Relaxed structures: Pbcn CaNb2O6(010) on F-43m GaP(110)

1 cell of CaNb2O6(010) on 4 of GaP(110), with [001] along [001]; the film is strained by +4.4% and +2.6% in the plane and −2.7% along its normal. The learned potential PET-MAD placed the film on the substrate, for up to three pairs of terminations. DFT then relaxed up to 6 Å on each side of the interface, with the rest of the substrate held and the rest of the film rigid, and the same atoms of each slab alone.

The interface (14 Ca, 40 Ga, 28 Nb, 84 O and 40 P atoms), relaxed in r2SCAN+rVV10:
206
Lattice="0 5.4344 0 -15.3709 0 0 0 0 51.84" pbc="T T F"
P -11.534 1.202 6.661
P -7.692 1.202 6.661
P -3.849 1.202 6.661
P -0.006 1.202 6.661
Ga -13.455 2.338 7.261
Ga -9.613 2.338 7.261
Ga -5.77 2.338 7.261
Ga -1.927 2.338 7.261
Ga -11.529 0.001 8.711
Ga -7.686 0.001 8.711
Ga -3.843 0.001 8.711
Ga -0.001 0.001 8.711
P -13.452 4.078 8.796
P -9.609 4.078 8.796
P -5.766 4.078 8.796
P -1.924 4.078 8.796
P -11.529 1.336 10.688
P -7.686 1.336 10.688
P -3.843 1.336 10.688
P -0.001 1.336 10.688
Ga -13.448 2.704 10.725
Ga -9.606 2.704 10.725
Ga -5.763 2.704 10.725
Ga -1.92 2.704 10.725
Ga -11.528 0 12.624
Ga -7.685 0 12.624
Ga -3.843 0 12.624
Ga 0 0 12.624
P -13.45 4.076 12.624
P -9.607 4.076 12.624
P -5.764 4.076 12.624
P -1.921 4.076 12.624
P -11.528 1.359 14.545
P -7.685 1.359 14.545
P -3.843 1.359 14.545
P 0 1.359 14.545
Ga -13.45 2.717 14.545
Ga -9.607 2.717 14.545
Ga -5.764 2.717 14.545
Ga -1.921 2.717 14.545
Ga -11.528 0 16.467
Ga -7.685 0 16.467
Ga -3.843 0 16.467
Ga 0 0 16.467
P -13.45 4.076 16.467
P -9.607 4.076 16.467
P -5.764 4.076 16.467
P -1.921 4.076 16.467
P -11.528 1.359 18.388
P -7.685 1.359 18.388
P -3.843 1.359 18.388
P 0 1.359 18.388
Ga -13.45 2.717 18.388
Ga -9.607 2.717 18.388
Ga -5.764 2.717 18.388
Ga -1.921 2.717 18.388
Ga -7.687 0.024 20.343
Ga -0.007 0.006 20.313
P -5.775 4.049 20.342
P -1.915 4.05 20.317
P -13.466 4.097 20.274
P -9.6 4.105 20.278
Ga -11.536 5.424 20.278
Ga -3.841 5.403 20.317
P -11.557 1.459 22.097
Ga -5.763 2.612 22.238
Ga -1.882 2.667 22.234
Ga -13.453 2.796 22.21
Ga -9.682 2.819 22.222
P -15.32 1.346 22.254
P -3.821 1.293 22.273
P -7.767 1.392 22.3
Ga -11.512 0.221 24.02
Ga -7.769 5.173 23.993
P -5.809 3.936 24.137
Ga -3.77 5.184 24.067
Ga -0.001 5.364 24.143
P -1.843 3.913 24.183
P -13.331 4.106 24.159
P -9.809 4.055 24.196
O -11.314 1.529 25.537
O -3.506 0.431 25.839
O -0.018 1.024 25.78
O -7.696 5.125 25.988
Nb -11.948 3.171 26.256
O -5.805 1.788 26.445
Nb -6.883 3.521 26.586
O -12.98 5.06 26.584
Ca -1.473 2.74 26.714
Ca -9.535 0.607 27.016
Nb -14.295 0.62 27.268
Nb -4.562 0.735 27.295
O -13.314 2.403 27.363
O -8.22 2.629 27.433
O -10.712 3.918 27.356
O -5.516 4.348 27.599
O -0.102 4.495 27.729
O -3.36 2.154 27.914
O -0.215 1.92 28.578
O -3.346 4.865 28.713
O -10.886 1.405 28.793
O -8.098 5.25 28.811
O -5.534 1.42 29.138
O -13.504 5.383 29.173
Nb -4.226 3.333 29.341
Nb -14.7 3.508 29.269
Ca -9.49 3.341 29.385
Ca -1.815 0.702 29.872
Nb -6.909 0.398 30.042
Nb -12.065 0.925 30.062
O -13.22 2.678 30.23
O -5.737 4.091 30.3
O -0.483 4.143 30.473
O -3.115 2.623 30.56
O -11.066 4.8 30.645
O -7.929 1.93 30.655
O -11.049 2.128 31.465
O -7.919 4.63 31.466
O -0.425 1.51 31.584
O -3.172 5.246 31.585
O -13.213 0.037 31.877
O -5.753 1.286 31.877
Nb -6.929 3.093 32.099
Nb -12.04 3.662 32.099
Ca -1.796 3.382 32.332
Ca -9.481 0.666 32.609
Nb -4.34 0.355 32.826
Nb -14.627 0.966 32.824
O -5.505 3.994 33.049
O -13.46 2.757 33.051
O -8.111 2.545 33.331
O -10.861 4.214 33.331
O -3.338 1.887 33.474
O -0.258 4.873 33.476
O -0.256 2.155 34.243
O -3.344 4.607 34.248
O -10.861 1.497 34.389
O -8.108 5.262 34.391
O -13.46 0.04 34.666
O -5.507 1.281 34.668
Nb -4.344 3.072 34.893
Nb -14.624 3.684 34.894
Ca -9.483 3.384 35.111
Ca -1.796 0.666 35.385
Nb -6.925 0.376 35.621
Nb -12.04 0.945 35.62
O -13.213 2.752 35.842
O -5.755 4.007 35.842
O -3.175 2.529 36.134
O -0.423 4.226 36.135
O -7.919 1.911 36.257
O -11.047 4.846 36.255
O -11.049 2.128 37.047
O -7.919 4.63 37.048
O -0.425 1.51 37.166
O -3.172 5.246 37.167
O -13.213 0.037 37.459
O -5.753 1.286 37.459
Nb -6.929 3.093 37.681
Nb -12.04 3.662 37.681
Ca -1.796 3.382 37.914
Ca -9.481 0.666 38.191
Nb -4.34 0.355 38.408
Nb -14.627 0.966 38.406
O -13.46 2.757 38.633
O -5.505 3.994 38.631
O -8.111 2.545 38.913
O -10.861 4.214 38.913
O -3.338 1.887 39.056
O -0.258 4.873 39.058
O -0.249 2.171 39.843
O -3.348 4.589 39.845
O -10.842 1.532 39.927
O -8.124 5.225 39.923
O -13.423 0.037 40.215
O -5.541 1.288 40.216
Nb -4.364 3.074 40.475
Nb -14.6 3.683 40.474
Ca -9.484 3.38 40.668
Ca -1.795 0.66 41.063
Nb -6.972 0.378 41.157
Nb -11.995 0.945 41.16
O -13.231 2.71 41.422
O -5.734 4.053 41.422
O -3.227 2.475 41.744
O -0.366 4.278 41.746
O -8.008 1.869 41.793
O -10.96 4.888 41.795
O -11.033 2.143 42.623
O -7.936 4.611 42.617
O -0.518 1.604 42.848
O -5.814 1.373 42.922
O -3.073 5.15 42.853
O -13.152 5.389 42.923
Nb -6.966 3.034 43.286
Ca -1.796 3.378 43.301
Nb -12.006 3.72 43.286
Ca -9.486 0.659 43.564
Nb -4.585 0.175 43.817
Nb -14.385 1.143 43.821
O -13.339 2.735 44.265
O -5.635 4.023 44.265
O -8.091 2.346 44.453
O -10.885 4.41 44.456
O -14.992 0.305 45.204
O -3.988 1.017 45.202

The strained slab of Pbcn CaNb2O6(010) alone (14 Ca, 28 Nb and 84 O atoms), relaxed in r2SCAN+rVV10:
126
Lattice="0 5.4344 0 -15.3709 0 0 0 0 33.6" pbc="T T F"
O -11.836 3.208 6.814
O -7.752 4.192 7.41
O -0.507 1.764 7.659
O -3.378 5.169 7.665
O -13.384 0.113 7.881
O -5.804 1.529 7.882
Nb -12.339 3.946 8.281
Nb -6.887 3.072 8.47
Ca -1.873 3.498 8.544
Ca -9.234 0.348 8.664
Nb -4.471 0.467 8.833
Nb -14.746 1.076 8.823
O -13.571 2.735 9.17
O -10.767 4.276 9.218
O -5.546 4.186 9.266
O -8.244 2.29 9.401
O -3.429 2.007 9.453
O -0.327 4.926 9.524
O -0.368 2.206 10.327
O -3.327 4.678 10.316
O -10.935 1.467 10.377
O -8.011 5.043 10.412
O -5.576 1.368 10.708
O -13.441 5.381 10.686
Nb -4.3 3.165 10.963
Nb -14.661 3.685 10.963
Ca -9.592 3.294 11.08
Ca -1.789 0.658 11.449
Nb -12.075 0.928 11.644
Nb -6.922 0.347 11.668
O -13.255 2.716 11.893
O -5.733 4.031 11.948
O -3.144 2.523 12.166
O -0.442 4.251 12.209
O -7.946 1.852 12.292
O -11.074 4.822 12.277
O -11.063 2.108 13.085
O -7.933 4.61 13.086
O -0.438 1.491 13.204
O -3.186 5.227 13.205
O -13.227 0.018 13.497
O -5.766 1.267 13.497
Nb -6.943 3.074 13.719
Nb -12.054 3.643 13.719
Ca -1.81 3.363 13.951
Ca -9.495 0.647 14.229
Nb -4.354 0.336 14.445
Nb -14.64 0.947 14.444
O -13.473 2.738 14.671
O -5.519 3.975 14.669
O -8.124 2.525 14.951
O -10.875 4.195 14.95
O -3.352 1.868 15.094
O -0.272 4.854 15.096
O -0.269 2.136 15.864
O -3.358 4.588 15.868
O -10.875 1.478 16.009
O -8.121 5.242 16.011
O -13.473 0.021 16.286
O -5.52 1.262 16.288
Nb -4.357 3.053 16.513
Nb -14.637 3.665 16.514
Ca -9.497 3.365 16.731
Ca -1.81 0.647 17.005
Nb -6.939 0.356 17.241
Nb -12.053 0.925 17.24
O -13.227 2.733 17.462
O -5.769 3.987 17.462
O -3.189 2.51 17.754
O -0.436 4.207 17.755
O -7.933 1.892 17.877
O -11.06 4.827 17.874
O -11.063 2.108 18.667
O -7.933 4.61 18.668
O -0.438 1.491 18.787
O -3.186 5.227 18.787
O -13.227 0.018 19.079
O -5.766 1.267 19.079
Nb -6.943 3.074 19.301
Nb -12.054 3.643 19.301
Ca -1.81 3.363 19.534
Ca -9.495 0.647 19.811
Nb -4.354 0.336 20.027
Nb -14.64 0.947 20.026
O -13.473 2.738 20.253
O -5.519 3.975 20.251
O -8.124 2.525 20.533
O -10.875 4.195 20.533
O -3.352 1.868 20.676
O -0.272 4.854 20.678
O -10.856 1.513 21.547
O -0.262 2.152 21.463
O -3.362 4.57 21.465
O -8.137 5.206 21.543
O -13.437 0.017 21.835
O -5.555 1.268 21.836
Nb -4.378 3.054 22.095
Nb -14.614 3.664 22.094
Ca -9.497 3.361 22.288
Ca -1.808 0.641 22.683
Nb -6.985 0.358 22.777
Nb -12.008 0.925 22.78
O -13.244 2.691 23.042
O -5.747 4.034 23.042
O -8.022 1.85 23.413
O -3.241 2.456 23.364
O -0.38 4.258 23.366
O -10.973 4.868 23.415
O -11.047 2.124 24.243
O -7.95 4.592 24.236
O -5.827 1.353 24.542
O -0.532 1.584 24.468
O -3.086 5.13 24.473
O -13.165 5.37 24.543
Nb -6.98 3.014 24.906
Ca -1.81 3.358 24.921
Nb -12.02 3.701 24.906
Ca -9.499 0.639 25.184
Nb -4.599 0.156 25.437
Nb -14.398 1.124 25.441
O -13.352 2.716 25.885
O -5.648 4.003 25.885
O -8.105 2.326 26.073
O -10.899 4.39 26.076
O -15.005 0.286 26.824
O -4.002 0.998 26.822
